Relaxed surfaces of CaMn3V4O12 (Im-3)

Miller indices refer to the conventional cell with roughly a = 7.5 Å. A slab's termination, or an adsorbate's site, needn't be the most stable one. Unless it was free, the lattice is the bulk crystal's, which may come from another functional.

A (110) slab with N added as an adsorbate (2 Ca, 6 Mn, 1 N, 24 O and 8 V atoms, net moment 33 μB), relaxed in RPBE with the first 20 atoms held:
41
Lattice="6.4869 0 0 -2.1623 6.1159 0 0 0 24.948" pbc="T T F"
O 1.768 0.541 6.279
O 4.404 4.269 6.279
O 4.286 1.556 6.661
Mn -2.115 6.083 7.092
V 3.178 0.158 7.263
V 5.234 3.067 7.263
Ca 2.117 3.09 7.389
O 0.152 4.48 7.794
O 0.126 1.768 8.033
O 2.699 5.408 8.033
O 2.698 1.007 8.852
O 4.275 3.237 8.852
O 1.619 3.442 9.796
V 1.081 1.529 9.865
Mn 4.325 1.529 9.865
Mn 0 4.587 9.865
V 3.243 4.587 9.865
O -1.619 5.732 9.934
O -0.543 2.042 10.891
O 2.219 5.947 10.891
O 2.109 1.299 11.537
O 3.81 3.699 11.545
O -0.064 4.632 11.886
Mn 2.176 3.058 12.416
V -1.07 3.05 12.529
Ca 4.336 6.07 12.544
V 3.218 0.028 12.583
O 4.37 1.49 13.112
O 0.603 2.368 13.4
O 2.236 4.768 13.426
O 4.866 3.998 14.234
O 2.037 0.113 14.27
O 5.875 0.295 15.068
V 1.133 1.694 15.063
V 2.948 4.731 15.12
Mn 4.58 1.881 15.162
O 2.728 2.669 15.344
Mn -0.275 4.629 15.545
O -0.087 2.724 15.956
O 1.513 4.993 16.016
N -1.079 5.141 16.731

A (110) slab with N added as an adsorbate (2 Ca, 6 Mn, 1 N, 24 O and 8 V atoms, net moment 33 μB), relaxed in RPBE with the first 27 atoms held:
41
Lattice="6.4869 0 0 -2.1623 6.1159 0 0 0 24.948" pbc="T T F"
O 1.768 0.541 6.279
O 4.404 4.269 6.279
O 4.286 1.556 6.661
Mn -2.115 6.083 7.092
V 3.178 0.158 7.263
V 5.234 3.067 7.263
Ca 2.117 3.09 7.389
O 0.152 4.48 7.794
O 0.126 1.768 8.033
O 2.699 5.408 8.033
O 2.698 1.007 8.852
O 4.275 3.237 8.852
O 1.619 3.442 9.796
V 1.081 1.529 9.865
Mn 4.325 1.529 9.865
Mn 0 4.587 9.865
V 3.243 4.587 9.865
O -1.619 5.732 9.934
O -0.543 2.042 10.891
O 2.219 5.947 10.891
O 2.106 1.32 11.557
O 3.782 3.69 11.557
O -0.056 4.627 11.849
Ca 0 0 12.514
V 3.243 0 12.514
V -1.081 3.058 12.514
Mn 2.162 3.058 12.514
O 4.38 1.478 13.097
O 0.576 2.369 13.417
O 2.224 4.782 13.438
O 4.862 3.995 14.22
O 2.013 0.111 14.273
O 5.863 0.298 15.082
V 1.113 1.671 15.07
Mn 4.565 1.879 15.143
V 2.937 4.739 15.135
O 2.712 2.673 15.318
Mn -0.29 4.627 15.54
O -0.096 2.718 15.959
O 1.497 4.994 16.023
N -1.106 5.127 16.724

A (110) slab (2 Ca, 6 Mn, 24 O and 8 V atoms, net moment 38 μB), relaxed in RPBE with the first 27 atoms held:
40
Lattice="6.4869 0 0 -2.1623 6.1159 0 0 0 24.948" pbc="T T F"
O 1.768 0.541 6.279
O 4.404 4.269 6.279
O 4.286 1.556 6.661
Mn -2.115 6.083 7.092
V 3.178 0.158 7.263
V 5.234 3.067 7.263
Ca 2.117 3.09 7.389
O 0.152 4.48 7.794
O 0.126 1.768 8.033
O 2.699 5.408 8.033
O 2.698 1.007 8.852
O 4.275 3.237 8.852
O 1.619 3.442 9.796
V 1.081 1.529 9.865
Mn 4.325 1.529 9.865
Mn 0 4.587 9.865
V 3.243 4.587 9.865
O -1.619 5.732 9.934
O -0.543 2.042 10.891
O 2.219 5.947 10.891
O 2.106 1.32 11.557
O 3.782 3.69 11.557
O -0.056 4.627 11.849
Ca 0 0 12.514
V 3.243 0 12.514
V -1.081 3.058 12.514
Mn 2.162 3.058 12.514
O 4.438 1.441 13.164
O 0.57 2.409 13.463
O 2.207 4.779 13.492
O 2.024 0.16 14.202
O 4.804 4.006 14.184
V 1.134 1.671 15.125
Mn 4.587 1.875 15.211
Mn -0.137 4.549 15.2
V 2.921 4.744 15.208
O 6.004 0.2 15.316
O 2.718 2.67 15.456
O -0.128 2.761 16.002
O 1.483 5.048 16.131

A (110) slab with Cl added as an adsorbate (2 Ca, 1 Cl, 6 Mn, 24 O and 8 V atoms, net moment 37 μB), relaxed in RPBE with the first 20 atoms held:
41
Lattice="6.4869 0 0 -2.1623 6.1159 0 0 0 24.948" pbc="T T F"
O 1.768 0.541 6.279
O 4.404 4.269 6.279
O 4.286 1.556 6.661
Mn -2.115 6.083 7.092
V 3.178 0.158 7.263
V 5.234 3.067 7.263
Ca 2.117 3.09 7.389
O 0.152 4.48 7.794
O 0.126 1.768 8.033
O 2.699 5.408 8.033
O 2.698 1.007 8.852
O 4.275 3.237 8.852
O 1.619 3.442 9.796
V 1.081 1.529 9.865
Mn 4.325 1.529 9.865
Mn 0 4.587 9.865
V 3.243 4.587 9.865
O -1.619 5.732 9.934
O -0.543 2.042 10.891
O 2.219 5.947 10.891
O 2.125 1.325 11.533
O 3.805 3.7 11.542
O -0.067 4.635 11.878
Mn 2.181 3.091 12.446
V 5.385 3.044 12.517
V 3.235 0.028 12.581
Ca 4.302 6.032 12.583
O 4.371 1.479 13.093
O 0.593 2.383 13.386
O 2.222 4.784 13.473
O 4.859 3.929 14.15
O 2.038 0.152 14.227
O 5.927 0.3 14.989
V 1.137 1.7 15.004
Mn 4.574 1.882 15.2
O 2.69 2.653 15.316
V 2.977 4.758 15.289
Mn -0.209 4.573 15.428
O -0.007 2.611 15.984
O 1.565 5.091 16.153
Cl 4.497 4.587 17.203
